Relaxed crystal structures

Th2Co2Tl (Cmmm), relaxed in r2SCAN:
{"group": "Cmmm", "cell": {"a": 3.939, "b": 15.022, "c": 3.657}, "sites": [["Th", "4i", 0, 0.1482, 0], ["Co", "4j", 0, 0.3155, 0.5], ["Tl", "2c", 0.5, 0, 0.5]]}

Th2Co2Tl (P4/mbm), relaxed in r2SCAN:
{"group": "P4/mbm", "cell": {"a": 7.598, "c": 3.635}, "sites": [["Th", "4h", 0.1683, 0.6683, 0.5], ["Co", "4g", 0.3721, 0.8721, 0], ["Tl", "2a", 0, 0, 0]]}

Dy2Co2I (P63/mmc), relaxed in r2SCAN:
{"group": "P6_3/mmc", "cell": {"a": 3.976, "c": 16.898}, "sites": [["Dy", "4e", 0, 0, 0.1047], ["Co", "4f", "1/3", "2/3", 0.5042], ["I", "2c", "1/3", "2/3", 0.25]]}

Eu2Co2I (P63/mmc), relaxed in r2SCAN:
{"group": "P6_3/mmc", "cell": {"a": 4.049, "c": 17.941}, "sites": [["Eu", "4e", 0, 0, 0.1107], ["Co", "4f", "1/3", "2/3", 0.5028], ["I", "2c", "1/3", "2/3", 0.25]]}

Sr2Co2I (P63/mmc), relaxed in r2SCAN:
{"group": "P6_3/mmc", "cell": {"a": 4.1, "c": 18.685}, "sites": [["Sr", "4e", 0, 0, 0.1121], ["Co", "4f", "1/3", "2/3", 0.5012], ["I", "2c", "1/3", "2/3", 0.25]]}

Sm2Co2Cl (R-3m), relaxed in r2SCAN:
{"group": "R-3m", "cell": {"a": 3.955, "c": 24.011}, "sites": [["Sm", "6c", 0, 0, 0.4228], ["Co", "6c", 0, 0, 0.1708], ["Cl", "3a", 0, 0, 0]]}
